Relaxed structures: Fm-3m Xe(100) on P-4m2 InGaSb2(100) [zincblende (110)]

3 cells of Xe(100) on 2 of InGaSb2(100), with [011] along [010]; the film is strained by +2.7% and −1.6% in the plane and −0.3% along its normal. The learned potential PET-MAD placed the film on the substrate, for up to three pairs of terminations. DFT then relaxed up to 6 Å on each side of the interface, with the rest of the substrate held and the rest of the film rigid, and the same atoms of each slab alone.

The interface (Ga10In10Sb20Xe18), relaxed in r2SCAN+rVV10:
58
Lattice="4.4447 0 0 0 12.7764 0 0 0 53.76" pbc="T T F"
Sb 4.442 1.559 7.155
Sb 4.442 7.947 7.155
Ga 2.219 2.757 8.016
Ga 2.219 9.146 8.016
In 0.003 0.079 9.588
In 0.003 6.468 9.588
Sb 2.222 4.736 9.749
Sb 2.222 11.124 9.749
Sb 0 1.708 11.916
Ga 2.222 3.194 11.916
Sb 0 8.096 11.916
Ga 2.222 9.582 11.916
In 0 0 14.138
Sb 2.222 4.681 14.138
In 0 6.388 14.138
Sb 2.222 11.069 14.138
Sb 0 1.708 16.361
Ga 2.222 3.194 16.361
Sb 0 8.096 16.361
Ga 2.222 9.582 16.361
In 0 0 18.583
Sb 2.222 4.681 18.583
In 0 6.388 18.583
Sb 2.222 11.069 18.583
Sb 0 1.708 20.805
Ga 2.222 3.194 20.805
Sb 0 8.096 20.805
Ga 2.222 9.582 20.805
In 4.439 0.006 23.034
Sb 2.217 4.672 23.032
In 4.439 6.39 23.032
Sb 2.217 11.062 23.033
Sb 4.436 1.745 25.267
Ga 2.213 3.253 25.312
Sb 4.436 8.131 25.259
Ga 2.213 9.634 25.306
In 4.432 5.958 26.986
In 4.433 12.33 26.971
Sb 2.21 4.45 27.693
Sb 2.211 10.826 27.69
Xe 4.419 7.881 30.633
Xe 4.426 12.218 31.196
Xe 4.425 3.639 31.296
Xe 2.2 10.012 34.148
Xe 2.197 5.836 34.189
Xe 2.201 1.518 34.294
Xe 4.423 3.659 37.284
Xe 4.423 7.918 37.284
Xe 4.423 12.177 37.284
Xe 2.2 1.53 40.335
Xe 2.2 5.788 40.335
Xe 2.2 10.047 40.335
Xe 4.408 3.684 43.422
Xe 4.408 7.943 43.422
Xe 4.408 12.201 43.422
Xe 2.179 1.522 46.539
Xe 2.179 5.78 46.539
Xe 2.179 10.039 46.539

The strained slab of Fm-3m Xe(100) alone (Xe18), relaxed in r2SCAN+rVV10:
18
Lattice="4.4447 0 0 0 12.7764 0 0 0 28.8" pbc="T T F"
Xe 4.409 3.653 6.65
Xe 4.401 7.913 6.656
Xe 4.409 12.172 6.667
Xe 2.184 1.527 9.802
Xe 2.187 5.784 9.797
Xe 2.196 10.042 9.804
Xe 4.423 3.658 12.895
Xe 4.423 7.917 12.895
Xe 4.423 12.176 12.895
Xe 2.201 1.529 15.946
Xe 2.201 5.787 15.946
Xe 2.201 10.046 15.946
Xe 4.409 3.683 19.033
Xe 4.409 7.942 19.033
Xe 4.409 12.201 19.033
Xe 2.18 1.521 22.15
Xe 2.18 5.78 22.15
Xe 2.18 10.038 22.15

The interface (Ga10In10Sb20Xe18), relaxed in r2SCAN+rVV10:
58
Lattice="4.4447 0 0 0 12.7764 0 0 0 53.76" pbc="T T F"
Sb 2.215 4.46 7.123
Sb 2.215 10.848 7.123
In 4.438 5.939 7.873
In 4.438 12.327 7.873
Ga 2.228 3.246 9.505
Ga 2.228 9.634 9.505
Sb 0.003 1.752 9.565
Sb 0.003 8.14 9.565
In 0 0 11.783
Sb 2.222 4.681 11.783
In 0 6.388 11.783
Sb 2.222 11.069 11.783
Sb 0 1.708 14.005
Ga 2.222 3.194 14.005
Sb 0 8.096 14.005
Ga 2.222 9.582 14.005
In 0 0 16.227
Sb 2.222 4.681 16.227
In 0 6.388 16.227
Sb 2.222 11.069 16.227
Sb 0 1.708 18.45
Ga 2.222 3.194 18.45
Sb 0 8.096 18.45
Ga 2.222 9.582 18.45
In 0 0 20.672
Sb 2.222 4.681 20.672
In 0 6.388 20.672
Sb 2.222 11.069 20.672
Sb 4.44 1.679 22.942
Ga 2.217 3.178 22.864
Sb 4.44 8.055 22.95
Ga 2.218 9.555 22.859
Sb 2.214 11.095 25.049
Sb 2.214 4.699 25.07
In 4.436 0.037 25.261
In 4.436 6.425 25.285
Ga 2.209 2.715 26.818
Ga 2.209 9.136 26.817
Sb 4.432 1.523 27.69
Sb 4.432 7.954 27.691
Xe 2.199 11.029 30.646
Xe 2.207 6.729 31.235
Xe 2.208 2.533 31.273
Xe 4.427 0.334 34.199
Xe 4.423 8.933 34.173
Xe 4.429 4.639 34.312
Xe 2.207 2.501 37.307
Xe 2.207 6.76 37.307
Xe 2.207 11.019 37.307
Xe 4.429 0.372 40.358
Xe 4.429 4.63 40.358
Xe 4.429 8.889 40.358
Xe 2.192 2.526 43.445
Xe 2.192 6.785 43.445
Xe 2.192 11.044 43.445
Xe 4.408 0.364 46.562
Xe 4.408 4.623 46.562
Xe 4.408 8.882 46.562
